Orthorhombic VCr2GaB4 from first principles

This crystal was derived from VCr2AlB4 (Pmmm; itself a constructed crystal) by replacing Al by Ga.

How was it computed?
Structure relaxed by r2SCAN in a DFT program. Relaxed separately: PBEsol and the machine-learned potential SevenNet-l3i5.

Computing times, on virtual CPUs of a shared AMD EPYC server
Method | k-points | One run
r2SCAN | 14×14×5 | 69 s on 1 CPU
PBEsol | 14×14×5 | 44 s on 1 CPU
r2SCAN (second run) | 14×14×5 | 44 s on 1 CPU
SevenNet-l3i5 | n/a | under 1 s on 1 CPU
PBEsol+DMFT (w2dynamics) | 12×12×4 | not given
One run is the wall time to compute the 8-atom cell from scratch, at fixed geometry with those k-points, plus any analysis of its bands, orbitals and charges, which differs between methods. DMFT's k-points and times are for primitive cells, which can have fewer atoms, and one run covers its bands and all the iterations of its loop.

The properties listed below are for a state with no moment on Cr. The density of states is a broadened average over interpolated bands, and can be 20% or more from the value at the Fermi level itself.

Where are the atoms?
The crystal is orthorhombic (Pmmm). Its primitive cell in JSON:
{"lattice_angstrom": [[2.9445, 0.0, 0.0], [0.0, 2.9553, 0.0], [0.0, 0.0, 8.0394]], "species": ["B", "B", "B", "B", "Ga", "V", "Cr", "Cr"], "fractional": [[0.0, 0.5, 0.2226], [0.0, 0.5, 0.7774], [0.5, 0.5, 0.1089], [0.5, 0.5, 0.8911], [0.0, 0.5, 0.5], [0.0, 0.0, 0.0], [0.5, 0.0, 0.2996], [0.5, 0.0, 0.7004]]}

What is known of its stability?
At 0 K, PBEsol finds no imaginary vibration at the zone centre.

What does the calculation predict?
Property | r2SCAN | PBEsol | SevenNet-l3i5
Formation energy (eV/atom) | −0.444 | −0.548 | −0.517
Volume per atom (Å³) | 8.74 | 8.66 | 9.08
Bulk modulus (GPa) | 258 | 259 | 216
Density of states at E_F (states/eV per atom) | 0.45 | 0.47 | n/a
Shear modulus (GPa) | 158 | 157 | 100
Debye temperature from elasticity (K) | 798 | 795 | 644
Highest phonon at Γ (cm⁻¹) | n/a | 927 | 899

It has no band gap in r2SCAN, and the states at the Fermi level are mainly Cr d. Dynamical mean-field theory (PBEsol+DMFT in w2dynamics; U = 4.5 eV and J = 0.7 eV on Cr d; U = 4.9 eV and J = 0.64 eV on V d) describes the paramagnet at 600 K. Such results depend on U and J. The paramagnet is a Fermi liquid. It has a mass enhancement of 1.3 and no large unscreened d moment.